Relaxed structures from a DFT study of an adlayer of Cp on Ru(10-15)

They can include metastable forms and reference structures, such as a clean host or a free molecule. Learned potentials proposed many of the starting structures, and made any amorphous part.

A slab (C10H10Ru100), relaxed in rev-vdW-DF2 with the first 50 atoms held:
120
Lattice="14.2115 0 0 -6.4626 11.9131 0 0 0 25" pbc="T T F"
Ru 7.378 0.919 6
Ru 6.086 3.301 6
Ru 4.793 5.684 6
Ru 3.501 8.067 6
Ru 2.208 10.449 6
Ru 0.273 0.148 6.134
Ru -1.02 2.53 6.134
Ru -2.312 4.913 6.134
Ru -3.605 7.296 6.134
Ru -4.897 9.678 6.134
Ru 4.793 1.058 6.803
Ru 3.501 3.441 6.803
Ru 2.208 5.824 6.803
Ru 0.916 8.206 6.803
Ru -0.377 10.589 6.803
Ru 11.899 0.287 6.937
Ru 10.607 2.67 6.937
Ru 9.314 5.053 6.937
Ru 8.022 7.435 6.937
Ru 6.729 9.818 6.937
Ru 2.208 1.198 7.607
Ru 0.916 3.581 7.607
Ru -0.377 5.963 7.607
Ru -1.669 8.346 7.607
Ru -2.962 10.729 7.607
Ru 9.314 0.427 7.741
Ru 8.022 2.81 7.741
Ru 6.729 5.192 7.741
Ru 5.437 7.575 7.741
Ru 4.144 9.957 7.741
Ru -0.377 1.338 8.411
Ru -1.669 3.72 8.411
Ru -2.962 6.103 8.411
Ru -4.254 8.485 8.411
Ru -5.547 10.868 8.411
Ru 6.729 0.567 8.544
Ru 5.437 2.949 8.544
Ru 4.144 5.332 8.544
Ru 2.852 7.714 8.544
Ru 1.559 10.097 8.544
Ru 11.25 1.477 9.214
Ru 9.957 3.86 9.214
Ru 8.665 6.242 9.214
Ru 7.372 8.625 9.214
Ru 6.08 11.008 9.214
Ru 4.144 0.706 9.348
Ru 2.852 3.089 9.348
Ru 1.559 5.471 9.348
Ru 0.267 7.854 9.348
Ru -1.026 10.237 9.348
Ru 8.677 1.617 10.009
Ru 7.376 4 10.007
Ru 6.081 6.386 10.023
Ru 4.796 8.771 10.013
Ru 3.505 11.156 10.01
Ru 1.571 0.85 10.111
Ru 0.271 3.232 10.119
Ru -1.018 5.611 10.118
Ru -2.306 7.999 10.122
Ru -3.597 10.379 10.123
Ru 6.08 1.757 10.795
Ru 4.788 4.137 10.786
Ru 3.492 6.525 10.783
Ru 2.198 8.907 10.794
Ru 0.913 11.292 10.794
Ru 13.173 0.973 10.937
Ru 11.88 3.368 10.95
Ru 10.596 5.755 10.931
Ru 9.293 8.126 10.941
Ru 7.998 10.514 10.933
Ru 3.473 1.881 11.643
Ru 2.158 4.25 11.611
Ru 0.89 6.646 11.635
Ru 10.587 1.117 11.736
Ru 9.285 3.496 11.719
Ru 7.999 5.885 11.699
Ru 6.721 8.27 11.724
Ru -0.396 9.033 11.651
Ru -1.695 11.423 11.653
Ru 5.412 10.643 11.75
Ru 0.869 2.013 12.331
Ru -0.398 4.381 12.329
Ru -1.672 6.801 12.316
Ru -3.007 9.179 12.333
Ru -4.297 11.55 12.331
Ru 7.975 1.245 12.472
Ru 6.705 3.599 12.458
Ru 4.086 8.423 12.458
Ru 2.804 10.775 12.472
Ru 5.418 6.029 12.555
Ru 12.601 2.179 13.085
Ru 10.034 6.951 13.136
Ru 8.697 9.376 13.084
Ru 7.419 11.723 13.088
Ru 5.497 1.408 13.227
Ru 4.148 3.777 13.244
Ru 11.309 4.594 13.152
Ru 2.835 6.178 13.243
Ru 1.59 8.598 13.226
Ru 0.321 10.963 13.23
C 5.909 5.508 14.744
C 5.215 6.756 14.748
H 6.989 5.416 14.843
H 5.702 7.727 14.844
H 8.923 4.13 15.102
C 4.964 4.439 15.116
C 9.765 4.821 15.097
C 3.811 6.512 15.123
C -2.296 5.625 15.155
C 9.66 6.273 15.158
C -3.202 6.784 15.151
C 11.127 4.433 15.295
C 3.667 5.074 15.282
H -1.228 5.694 15.357
H 8.78 6.799 15.532
H -2.894 7.771 15.495
H 11.469 3.456 15.637
H 5.278 3.566 15.692
H 3.233 7.238 15.7
H 2.828 4.604 15.795

A slab (C10H10Ru100), relaxed in rev-vdW-DF2 with the first 50 atoms held:
120
Lattice="14.2115 0 0 -6.4626 11.9131 0 0 0 25" pbc="T T F"
Ru 7.378 0.919 6
Ru 6.086 3.301 6
Ru 4.793 5.684 6
Ru 3.501 8.067 6
Ru 2.208 10.449 6
Ru 0.273 0.148 6.134
Ru -1.02 2.53 6.134
Ru -2.312 4.913 6.134
Ru -3.605 7.296 6.134
Ru -4.897 9.678 6.134
Ru 4.793 1.058 6.803
Ru 3.501 3.441 6.803
Ru 2.208 5.824 6.803
Ru 0.916 8.206 6.803
Ru -0.377 10.589 6.803
Ru 11.899 0.287 6.937
Ru 10.607 2.67 6.937
Ru 9.314 5.053 6.937
Ru 8.022 7.435 6.937
Ru 6.729 9.818 6.937
Ru 2.208 1.198 7.607
Ru 0.916 3.581 7.607
Ru -0.377 5.963 7.607
Ru -1.669 8.346 7.607
Ru -2.962 10.729 7.607
Ru 9.314 0.427 7.741
Ru 8.022 2.81 7.741
Ru 6.729 5.192 7.741
Ru 5.437 7.575 7.741
Ru 4.144 9.957 7.741
Ru -0.377 1.338 8.411
Ru -1.669 3.72 8.411
Ru -2.962 6.103 8.411
Ru -4.254 8.485 8.411
Ru -5.547 10.868 8.411
Ru 6.729 0.567 8.544
Ru 5.437 2.949 8.544
Ru 4.144 5.332 8.544
Ru 2.852 7.714 8.544
Ru 1.559 10.097 8.544
Ru 11.25 1.477 9.214
Ru 9.957 3.86 9.214
Ru 8.665 6.242 9.214
Ru 7.372 8.625 9.214
Ru 6.08 11.008 9.214
Ru 4.144 0.706 9.348
Ru 2.852 3.089 9.348
Ru 1.559 5.471 9.348
Ru 0.267 7.854 9.348
Ru -1.026 10.237 9.348
Ru 8.669 1.622 10.006
Ru 7.38 4.007 10.014
Ru 6.091 6.386 10.014
Ru 4.793 8.767 10.007
Ru 3.499 11.15 10.005
Ru 1.567 0.856 10.132
Ru 0.28 3.227 10.133
Ru -1.015 5.619 10.114
Ru -2.304 8.001 10.128
Ru -3.598 10.379 10.116
Ru 6.079 1.757 10.798
Ru 4.791 4.143 10.796
Ru 3.494 6.523 10.798
Ru 2.205 8.907 10.797
Ru 0.913 11.29 10.796
Ru 11.889 3.366 10.931
Ru 8.012 10.514 10.929
Ru 13.17 0.977 10.951
Ru 10.591 5.736 10.956
Ru 9.293 8.134 10.956
Ru 3.476 1.887 11.649
Ru 2.183 4.268 11.649
Ru 0.895 6.656 11.648
Ru -0.395 9.038 11.644
Ru -1.689 11.418 11.649
Ru 10.58 1.103 11.71
Ru 9.286 3.497 11.72
Ru 8.003 5.883 11.731
Ru 6.702 8.261 11.722
Ru 5.4 10.65 11.71
Ru 0.872 2.018 12.341
Ru -0.383 4.427 12.31
Ru -1.71 6.812 12.327
Ru -2.975 9.151 12.327
Ru -4.256 11.565 12.311
Ru 7.964 1.237 12.475
Ru 6.674 3.623 12.474
Ru 5.383 6.005 12.474
Ru 4.087 8.386 12.475
Ru 2.8 10.772 12.471
Ru 12.554 2.251 13.131
Ru 10.017 6.977 13.087
Ru 7.434 11.676 13.127
Ru 5.486 1.437 13.237
Ru 4.188 3.814 13.234
Ru 11.307 4.593 13.155
Ru 2.904 6.197 13.237
Ru 1.608 8.583 13.236
Ru 8.723 9.358 13.155
Ru 0.316 10.963 13.235
H 9.463 2.971 14.988
C 10.514 3.254 15.019
H 6.417 8.65 15.005
C 7.205 9.401 15.021
C 11.619 2.302 15.089
C 6.965 10.84 15.081
C -1.379 3.078 15.181
C -1.774 4.495 15.203
C -4.95 10.404 15.199
C -5.955 11.478 15.178
C 11.007 4.569 15.292
C 8.586 9.143 15.298
H 11.478 1.269 15.408
H -1.092 5.312 15.429
H -3.894 10.564 15.412
H 6.006 11.258 15.389
H 0.709 0.557 15.581
H -0.424 2.735 15.579
H 10.418 5.421 15.631
H 9.013 8.202 15.644

A slab (C15H15Ru100), relaxed in rev-vdW-DF2 with the first 50 atoms held:
130
Lattice="14.2115 0 0 -6.4626 11.9131 0 0 0 25" pbc="T T F"
Ru 7.378 0.919 6
Ru 6.086 3.301 6
Ru 4.793 5.684 6
Ru 3.501 8.067 6
Ru 2.208 10.449 6
Ru 0.273 0.148 6.134
Ru -1.02 2.53 6.134
Ru -2.312 4.913 6.134
Ru -3.605 7.296 6.134
Ru -4.897 9.678 6.134
Ru 4.793 1.058 6.803
Ru 3.501 3.441 6.803
Ru 2.208 5.824 6.803
Ru 0.916 8.206 6.803
Ru -0.377 10.589 6.803
Ru 11.899 0.287 6.937
Ru 10.607 2.67 6.937
Ru 9.314 5.053 6.937
Ru 8.022 7.435 6.937
Ru 6.729 9.818 6.937
Ru 2.208 1.198 7.607
Ru 0.916 3.581 7.607
Ru -0.377 5.963 7.607
Ru -1.669 8.346 7.607
Ru -2.962 10.729 7.607
Ru 9.314 0.427 7.741
Ru 8.022 2.81 7.741
Ru 6.729 5.192 7.741
Ru 5.437 7.575 7.741
Ru 4.144 9.957 7.741
Ru -0.377 1.338 8.411
Ru -1.669 3.72 8.411
Ru -2.962 6.103 8.411
Ru -4.254 8.485 8.411
Ru -5.547 10.868 8.411
Ru 6.729 0.567 8.544
Ru 5.437 2.949 8.544
Ru 4.144 5.332 8.544
Ru 2.852 7.714 8.544
Ru 1.559 10.097 8.544
Ru 11.25 1.477 9.214
Ru 9.957 3.86 9.214
Ru 8.665 6.242 9.214
Ru 7.372 8.625 9.214
Ru 6.08 11.008 9.214
Ru 4.144 0.706 9.348
Ru 2.852 3.089 9.348
Ru 1.559 5.471 9.348
Ru 0.267 7.854 9.348
Ru -1.026 10.237 9.348
Ru 8.664 1.617 10.018
Ru 7.376 4.004 10.007
Ru 6.088 6.393 10.01
Ru 4.801 8.767 10.01
Ru 3.499 11.148 10.008
Ru 1.569 0.849 10.116
Ru 0.278 3.239 10.133
Ru -1.011 5.613 10.133
Ru -2.309 7.999 10.114
Ru -3.602 10.38 10.126
Ru 6.081 1.761 10.785
Ru 4.786 4.142 10.794
Ru 3.502 6.527 10.793
Ru 2.204 8.905 10.793
Ru 0.914 11.285 10.78
Ru 13.183 0.985 10.929
Ru 10.598 5.749 10.932
Ru 11.88 3.361 10.951
Ru 9.3 8.119 10.954
Ru 8.001 10.518 10.953
Ru 3.478 1.885 11.637
Ru 2.19 4.267 11.65
Ru -0.402 9.036 11.635
Ru -1.716 11.406 11.606
Ru 10.581 1.124 11.696
Ru 9.297 3.493 11.697
Ru 7.992 5.877 11.722
Ru 0.892 6.657 11.65
Ru 6.711 8.266 11.732
Ru 5.406 10.645 11.726
Ru 0.915 2.034 12.314
Ru -0.413 4.405 12.337
Ru -1.676 6.81 12.313
Ru -3.007 9.191 12.327
Ru -4.27 11.531 12.326
Ru 6.668 3.659 12.458
Ru 5.388 6.01 12.473
Ru 4.097 8.39 12.473
Ru 2.824 10.744 12.461
Ru 8.005 1.258 12.555
Ru 12.61 2.154 13.13
Ru 11.284 4.637 13.137
Ru 8.719 9.357 13.085
Ru 5.426 1.422 13.249
Ru 4.179 3.838 13.227
Ru 2.901 6.2 13.228
Ru 10.016 6.977 13.156
Ru 1.618 8.556 13.226
Ru 0.258 10.919 13.238
Ru 7.431 11.741 13.156
C 8.483 0.651 14.749
C 7.859 1.936 14.737
H 9.557 0.492 14.841
H 8.399 2.877 14.837
C 12.198 1.336 15.102
C 6.442 1.772 15.113
C 10.463 4.711 15.133
H 8.275 5.301 15.072
C 9.318 5.616 15.073
H 5.211 11.042 15.077
C 1.022 11.553 15.13
C 5.986 11.807 15.057
C 0.29 0.914 15.162
C -0.722 1.983 15.154
C -2.566 5.544 15.15
C -3.022 6.944 15.162
C 6.221 0.348 15.285
H 1.351 1.084 15.342
C 9.76 6.957 15.297
C 7.376 11.564 15.304
H -2.368 7.791 15.364
H 11.26 1.758 15.467
H -0.518 2.978 15.55
H 10.396 3.696 15.526
H -1.583 5.251 15.519
H 9.14 7.788 15.634
H 5.902 2.535 15.678
H 7.821 10.631 15.652
H 1.289 10.671 15.717
H -1.105 11.839 15.8

A slab (C15H15Ru100), relaxed in rev-vdW-DF2 with the first 50 atoms held:
130
Lattice="14.2115 0 0 -6.4626 11.9131 0 0 0 25" pbc="T T F"
Ru 7.378 0.919 6
Ru 6.086 3.301 6
Ru 4.793 5.684 6
Ru 3.501 8.067 6
Ru 2.208 10.449 6
Ru 0.273 0.148 6.134
Ru -1.02 2.53 6.134
Ru -2.312 4.913 6.134
Ru -3.605 7.296 6.134
Ru -4.897 9.678 6.134
Ru 4.793 1.058 6.803
Ru 3.501 3.441 6.803
Ru 2.208 5.824 6.803
Ru 0.916 8.206 6.803
Ru -0.377 10.589 6.803
Ru 11.899 0.287 6.937
Ru 10.607 2.67 6.937
Ru 9.314 5.053 6.937
Ru 8.022 7.435 6.937
Ru 6.729 9.818 6.937
Ru 2.208 1.198 7.607
Ru 0.916 3.581 7.607
Ru -0.377 5.963 7.607
Ru -1.669 8.346 7.607
Ru -2.962 10.729 7.607
Ru 9.314 0.427 7.741
Ru 8.022 2.81 7.741
Ru 6.729 5.192 7.741
Ru 5.437 7.575 7.741
Ru 4.144 9.957 7.741
Ru -0.377 1.338 8.411
Ru -1.669 3.72 8.411
Ru -2.962 6.103 8.411
Ru -4.254 8.485 8.411
Ru -5.547 10.868 8.411
Ru 6.729 0.567 8.544
Ru 5.437 2.949 8.544
Ru 4.144 5.332 8.544
Ru 2.852 7.714 8.544
Ru 1.559 10.097 8.544
Ru 11.25 1.477 9.214
Ru 9.957 3.86 9.214
Ru 8.665 6.242 9.214
Ru 7.372 8.625 9.214
Ru 6.08 11.008 9.214
Ru 4.144 0.706 9.348
Ru 2.852 3.089 9.348
Ru 1.559 5.471 9.348
Ru 0.267 7.854 9.348
Ru -1.026 10.237 9.348
Ru 8.673 1.619 10.012
Ru 7.371 3.999 10.019
Ru 6.084 6.385 10.009
Ru 4.792 8.771 10.001
Ru 3.504 11.153 10.006
Ru 1.562 0.851 10.113
Ru 0.28 3.233 10.13
Ru -1.015 5.62 10.12
Ru -2.309 8.001 10.133
Ru -3.599 10.378 10.131
Ru 6.08 1.756 10.787
Ru 4.787 4.144 10.785
Ru 3.494 6.526 10.794
Ru 2.205 8.907 10.794
Ru 0.913 11.287 10.792
Ru 11.878 3.355 10.921
Ru 10.585 5.736 10.907
Ru 9.288 8.132 10.933
Ru 8.011 10.515 10.934
Ru 13.177 0.968 10.952
Ru 3.449 1.877 11.615
Ru 2.178 4.27 11.637
Ru -1.699 11.413 11.639
Ru 10.583 1.113 11.739
Ru 9.286 3.5 11.728
Ru 7.999 5.883 11.723
Ru 0.898 6.66 11.651
Ru 6.7 8.255 11.714
Ru -0.394 9.033 11.653
Ru 5.406 10.646 11.715
Ru 0.866 2.036 12.332
Ru -0.394 4.376 12.311
Ru -3.01 9.191 12.322
Ru -4.265 11.572 12.312
Ru -1.714 6.779 12.426
Ru 7.999 1.218 12.46
Ru 5.383 6.043 12.458
Ru 4.101 8.388 12.472
Ru 2.807 10.779 12.47
Ru 6.715 3.642 12.56
Ru 12.583 2.213 13.076
Ru 11.239 4.528 13.099
Ru 9.932 6.93 13.099
Ru 8.699 9.395 13.132
Ru 5.443 1.39 13.249
Ru 4.133 3.8 13.246
Ru 2.881 6.221 13.225
Ru 1.628 8.594 13.232
Ru 0.319 10.932 13.223
Ru 7.423 11.738 13.157
C 7.225 3.116 14.748
C -1.282 6.162 14.681
C -1.989 7.396 14.689
H 8.308 3.02 14.837
C 6.527 4.36 14.754
H 7.011 5.334 14.843
H -0.197 6.074 14.763
H -1.512 8.372 14.788
C -2.218 5.078 15.022
C -3.399 7.133 15.028
H 5.686 9.862 15.003
C 6.282 2.044 15.117
C 5.122 4.115 15.124
C 7.891 9.402 15.135
C 6.706 10.24 15.051
C 10.685 5.689 15.172
C -5.187 10.296 15.173
C -5.712 11.67 15.197
C 4.983 2.675 15.284
C 7.067 11.605 15.282
H 1.354 0.629 15.443
H 7.861 8.366 15.476
H -4.187 10.052 15.531
H 12.853 0.482 15.608
H -1.901 4.188 15.57
H -3.987 7.832 15.626
H 6.6 1.169 15.688
H 4.543 4.838 15.703
H 9.845 5.207 15.672
H 4.148 2.207 15.805

A slab (C15H15Ru100), relaxed in rev-vdW-DF2 with the first 50 atoms held:
130
Lattice="14.2115 0 0 -6.4626 11.9131 0 0 0 25" pbc="T T F"
Ru 7.378 0.919 6
Ru 6.086 3.301 6
Ru 4.793 5.684 6
Ru 3.501 8.067 6
Ru 2.208 10.449 6
Ru 0.273 0.148 6.134
Ru -1.02 2.53 6.134
Ru -2.312 4.913 6.134
Ru -3.605 7.296 6.134
Ru -4.897 9.678 6.134
Ru 4.793 1.058 6.803
Ru 3.501 3.441 6.803
Ru 2.208 5.824 6.803
Ru 0.916 8.206 6.803
Ru -0.377 10.589 6.803
Ru 11.899 0.287 6.937
Ru 10.607 2.67 6.937
Ru 9.314 5.053 6.937
Ru 8.022 7.435 6.937
Ru 6.729 9.818 6.937
Ru 2.208 1.198 7.607
Ru 0.916 3.581 7.607
Ru -0.377 5.963 7.607
Ru -1.669 8.346 7.607
Ru -2.962 10.729 7.607
Ru 9.314 0.427 7.741
Ru 8.022 2.81 7.741
Ru 6.729 5.192 7.741
Ru 5.437 7.575 7.741
Ru 4.144 9.957 7.741
Ru -0.377 1.338 8.411
Ru -1.669 3.72 8.411
Ru -2.962 6.103 8.411
Ru -4.254 8.485 8.411
Ru -5.547 10.868 8.411
Ru 6.729 0.567 8.544
Ru 5.437 2.949 8.544
Ru 4.144 5.332 8.544
Ru 2.852 7.714 8.544
Ru 1.559 10.097 8.544
Ru 11.25 1.477 9.214
Ru 9.957 3.86 9.214
Ru 8.665 6.242 9.214
Ru 7.372 8.625 9.214
Ru 6.08 11.008 9.214
Ru 4.144 0.706 9.348
Ru 2.852 3.089 9.348
Ru 1.559 5.471 9.348
Ru 0.267 7.854 9.348
Ru -1.026 10.237 9.348
Ru 8.673 1.62 10.005
Ru 7.377 4.002 10.007
Ru 6.082 6.387 10.025
Ru 4.796 8.768 10.014
Ru 3.5 11.154 10.004
Ru 1.571 0.846 10.115
Ru 0.271 3.233 10.13
Ru -1.016 5.609 10.13
Ru -2.303 7.999 10.118
Ru -3.594 10.382 10.13
Ru 6.085 1.759 10.792
Ru 4.79 4.139 10.788
Ru 3.492 6.529 10.778
Ru 2.2 8.909 10.794
Ru 0.917 11.292 10.793
Ru 13.186 0.984 10.925
Ru 10.593 5.753 10.936
Ru 9.296 8.122 10.946
Ru 8.002 10.519 10.949
Ru 11.879 3.363 10.956
Ru 3.476 1.883 11.642
Ru 2.161 4.252 11.61
Ru 0.887 6.647 11.633
Ru -1.687 11.424 11.647
Ru 10.572 1.118 11.712
Ru 9.292 3.493 11.716
Ru 7.998 5.883 11.703
Ru 6.722 8.273 11.717
Ru -0.391 9.036 11.65
Ru 5.41 10.64 11.722
Ru 0.912 2.031 12.314
Ru -0.41 4.39 12.337
Ru -1.675 6.801 12.314
Ru -3.005 9.178 12.326
Ru -4.266 11.531 12.329
Ru 7.977 1.246 12.472
Ru 6.706 3.597 12.459
Ru 4.086 8.423 12.46
Ru 2.801 10.773 12.474
Ru 5.414 6.031 12.554
Ru 12.597 2.133 13.123
Ru 10.031 6.974 13.144
Ru 8.723 9.356 13.084
Ru 5.495 1.411 13.226
Ru 11.314 4.619 13.158
Ru 2.825 6.173 13.236
Ru 1.592 8.599 13.226
Ru 0.323 10.969 13.231
Ru 7.427 11.727 13.154
Ru 4.157 3.78 13.254
C 5.897 5.593 14.737
H 6.979 5.567 14.838
C 5.136 6.8 14.755
H 5.573 7.797 14.842
C 12.099 1.207 15.048
H 5.19 10.91 14.981
C 5.947 11.692 14.998
C 5.011 4.473 15.11
C -2.337 5.705 15.132
C 3.751 6.485 15.135
C -3.137 6.941 15.134
C 0.197 0.883 15.209
C -0.857 1.909 15.184
H 8.747 4.507 15.214
C 9.645 5.121 15.185
C 9.686 6.56 15.241
H 11.105 1.569 15.311
C 10.974 4.593 15.286
C 3.685 5.037 15.287
C 7.335 11.503 15.3
H 1.245 1.09 15.417
H -1.271 5.686 15.357
H -2.725 7.911 15.407
H -0.711 2.901 15.613
H 8.865 7.186 15.591
H 7.811 10.585 15.646
H 5.374 3.611 15.673
H 11.215 3.609 15.677
H 3.139 7.176 15.719
H 2.874 4.527 15.805

A slab (C15H15Ru100), relaxed in rev-vdW-DF2 with the first 50 atoms held:
130
Lattice="14.2115 0 0 -6.4626 11.9131 0 0 0 25" pbc="T T F"
Ru 7.378 0.919 6
Ru 6.086 3.301 6
Ru 4.793 5.684 6
Ru 3.501 8.067 6
Ru 2.208 10.449 6
Ru 0.273 0.148 6.134
Ru -1.02 2.53 6.134
Ru -2.312 4.913 6.134
Ru -3.605 7.296 6.134
Ru -4.897 9.678 6.134
Ru 4.793 1.058 6.803
Ru 3.501 3.441 6.803
Ru 2.208 5.824 6.803
Ru 0.916 8.206 6.803
Ru -0.377 10.589 6.803
Ru 11.899 0.287 6.937
Ru 10.607 2.67 6.937
Ru 9.314 5.053 6.937
Ru 8.022 7.435 6.937
Ru 6.729 9.818 6.937
Ru 2.208 1.198 7.607
Ru 0.916 3.581 7.607
Ru -0.377 5.963 7.607
Ru -1.669 8.346 7.607
Ru -2.962 10.729 7.607
Ru 9.314 0.427 7.741
Ru 8.022 2.81 7.741
Ru 6.729 5.192 7.741
Ru 5.437 7.575 7.741
Ru 4.144 9.957 7.741
Ru -0.377 1.338 8.411
Ru -1.669 3.72 8.411
Ru -2.962 6.103 8.411
Ru -4.254 8.485 8.411
Ru -5.547 10.868 8.411
Ru 6.729 0.567 8.544
Ru 5.437 2.949 8.544
Ru 4.144 5.332 8.544
Ru 2.852 7.714 8.544
Ru 1.559 10.097 8.544
Ru 11.25 1.477 9.214
Ru 9.957 3.86 9.214
Ru 8.665 6.242 9.214
Ru 7.372 8.625 9.214
Ru 6.08 11.008 9.214
Ru 4.144 0.706 9.348
Ru 2.852 3.089 9.348
Ru 1.559 5.471 9.348
Ru 0.267 7.854 9.348
Ru -1.026 10.237 9.348
Ru 8.667 1.62 10.007
Ru 7.379 4.005 10.005
Ru 6.088 6.383 10.001
Ru 4.793 8.771 10.01
Ru 3.5 11.147 10.026
Ru 1.578 0.851 10.127
Ru 0.274 3.244 10.124
Ru -1.023 5.619 10.128
Ru -2.311 7.995 10.133
Ru -3.606 10.384 10.114
Ru 6.083 1.762 10.793
Ru 4.791 4.144 10.793
Ru 3.497 6.522 10.792
Ru 2.204 8.901 10.784
Ru 0.906 11.292 10.785
Ru 13.17 0.973 10.924
Ru 11.882 3.346 10.908
Ru 10.581 5.752 10.931
Ru 9.303 8.133 10.931
Ru 8.007 10.501 10.953
Ru 3.483 1.889 11.648
Ru 0.891 6.642 11.641
Ru -0.429 9.019 11.61
Ru -1.699 11.418 11.643
Ru 10.578 1.122 11.727
Ru 9.285 3.491 11.745
Ru 2.186 4.284 11.653
Ru 7.992 5.875 11.715
Ru 6.696 8.263 11.717
Ru 5.428 10.648 11.722
Ru 0.907 1.999 12.304
Ru -1.72 6.81 12.328
Ru -2.974 9.192 12.313
Ru -4.301 11.574 12.332
Ru -0.423 4.395 12.415
Ru 7.963 1.275 12.462
Ru 6.684 3.628 12.472
Ru 5.393 6.007 12.471
Ru 4.121 8.369 12.456
Ru 2.834 10.794 12.556
Ru 12.571 2.161 13.119
Ru 11.193 4.526 13.085
Ru 9.972 7.017 13.127
Ru 7.422 11.756 13.077
Ru 5.466 1.454 13.226
Ru 4.197 3.823 13.23
Ru 2.921 6.185 13.227
Ru 1.564 8.535 13.245
Ru 8.712 9.362 13.159
Ru 0.253 10.944 13.246
C -0.045 4.064 14.648
C -0.957 5.16 14.708
C 3.338 10.26 14.745
C 2.648 11.509 14.748
H 9.603 0.566 14.84
H 1.035 4.164 14.761
H -0.651 6.208 14.773
H 4.421 10.163 14.839
C -0.792 2.837 14.998
H 6.91 7.669 15.003
C 7.953 7.979 15.037
C -2.284 4.671 15.076
C 9.079 7.055 15.104
C 2.389 9.194 15.115
C 1.242 11.273 15.12
C 12.041 3.222 15.199
C -3.937 7.863 15.171
C -4.366 9.27 15.196
C 8.414 9.31 15.296
C 1.093 9.834 15.281
H 8.968 6.015 15.416
H -3.702 10.103 15.422
H -0.318 1.994 15.503
H -2.967 7.548 15.557
H 7.807 10.149 15.637
H 7.131 0.087 15.699
H 11.293 2.609 15.7
H 11.223 5.261 15.665
H 2.702 8.322 15.694
H 0.257 9.373 15.806

A slab (C20H20Ru100), relaxed in rev-vdW-DF2 with the first 50 atoms held:
140
Lattice="14.2115 0 0 -6.4626 11.9131 0 0 0 25" pbc="T T F"
Ru 7.378 0.919 6
Ru 6.086 3.301 6
Ru 4.793 5.684 6
Ru 3.501 8.067 6
Ru 2.208 10.449 6
Ru 0.273 0.148 6.134
Ru -1.02 2.53 6.134
Ru -2.312 4.913 6.134
Ru -3.605 7.296 6.134
Ru -4.897 9.678 6.134
Ru 4.793 1.058 6.803
Ru 3.501 3.441 6.803
Ru 2.208 5.824 6.803
Ru 0.916 8.206 6.803
Ru -0.377 10.589 6.803
Ru 11.899 0.287 6.937
Ru 10.607 2.67 6.937
Ru 9.314 5.053 6.937
Ru 8.022 7.435 6.937
Ru 6.729 9.818 6.937
Ru 2.208 1.198 7.607
Ru 0.916 3.581 7.607
Ru -0.377 5.963 7.607
Ru -1.669 8.346 7.607
Ru -2.962 10.729 7.607
Ru 9.314 0.427 7.741
Ru 8.022 2.81 7.741
Ru 6.729 5.192 7.741
Ru 5.437 7.575 7.741
Ru 4.144 9.957 7.741
Ru -0.377 1.338 8.411
Ru -1.669 3.72 8.411
Ru -2.962 6.103 8.411
Ru -4.254 8.485 8.411
Ru -5.547 10.868 8.411
Ru 6.729 0.567 8.544
Ru 5.437 2.949 8.544
Ru 4.144 5.332 8.544
Ru 2.852 7.714 8.544
Ru 1.559 10.097 8.544
Ru 11.25 1.477 9.214
Ru 9.957 3.86 9.214
Ru 8.665 6.242 9.214
Ru 7.372 8.625 9.214
Ru 6.08 11.008 9.214
Ru 4.144 0.706 9.348
Ru 2.852 3.089 9.348
Ru 1.559 5.471 9.348
Ru 0.267 7.854 9.348
Ru -1.026 10.237 9.348
Ru 8.665 1.617 10.017
Ru 7.38 4.002 10.004
Ru 6.085 6.389 10.019
Ru 4.796 8.764 10.024
Ru 3.499 11.152 10.005
Ru 1.569 0.848 10.118
Ru 0.277 3.234 10.133
Ru -1.015 5.614 10.135
Ru -2.312 8 10.117
Ru -3.603 10.381 10.126
Ru 6.083 1.761 10.776
Ru 4.785 4.147 10.774
Ru 3.48 6.516 10.812
Ru 2.207 8.908 10.783
Ru 0.915 11.291 10.778
Ru 13.185 0.987 10.928
Ru 11.882 3.364 10.947
Ru 10.603 5.751 10.928
Ru 9.302 8.118 10.952
Ru 8 10.52 10.952
Ru 3.474 1.887 11.638
Ru 2.184 4.27 11.629
Ru 0.891 6.653 11.621
Ru -0.408 9.037 11.632
Ru -1.715 11.403 11.606
Ru 10.583 1.123 11.697
Ru 9.3 3.495 11.696
Ru 7.995 5.876 11.722
Ru 6.702 8.262 11.734
Ru 5.403 10.646 11.726
Ru 0.911 2.029 12.317
Ru -0.419 4.402 12.331
Ru -1.678 6.812 12.314
Ru -3.01 9.194 12.331
Ru -4.273 11.53 12.328
Ru 6.66 3.66 12.452
Ru 5.417 6.004 12.461
Ru 4.12 8.408 12.466
Ru 2.827 10.742 12.457
Ru 8.007 1.265 12.553
Ru 12.616 2.164 13.132
Ru 11.267 4.632 13.133
Ru 8.716 9.356 13.083
Ru 5.418 1.42 13.232
Ru 4.206 3.792 13.199
Ru 10.01 6.973 13.157
Ru 1.57 8.623 13.231
Ru 0.272 10.927 13.241
Ru 7.43 11.74 13.158
Ru 2.882 6.168 13.432
C 8.484 0.764 14.735
C 7.775 2.004 14.735
H 9.564 0.678 14.84
H 8.248 2.98 14.829
H 0.251 5.852 14.885
H 8.172 5.423 14.995
C 9.231 5.678 15.018
C 12.224 1.405 15.121
C 6.372 1.752 15.11
C -0.669 1.998 15.145
C 10.321 4.702 15.084
C 1.307 6.016 15.087
H 5.147 11.138 15.081
C 1.085 11.598 15.105
C 5.954 11.87 15.071
C 0.301 0.888 15.152
C -2.662 5.458 15.176
C -3.036 6.883 15.195
C 1.947 7.314 15.152
C 6.238 0.307 15.255
H 1.367 1.012 15.338
C 2.286 5.016 15.33
C 9.749 6.984 15.297
H 1.409 8.272 15.35
C 7.334 11.566 15.303
H 10.18 3.682 15.444
H 2.104 3.943 15.359
C 3.346 7.074 15.448
H -2.34 7.693 15.408
H 11.315 1.868 15.508
H -0.427 2.985 15.54
H -1.736 5.091 15.62
C 3.547 5.666 15.555
H 4.098 7.843 15.608
H 9.178 7.85 15.633
H 7.74 10.616 15.649
H 5.801 2.466 15.709
H 1.409 10.747 15.708
H 4.484 5.179 15.817
H -1.058 11.746 15.774
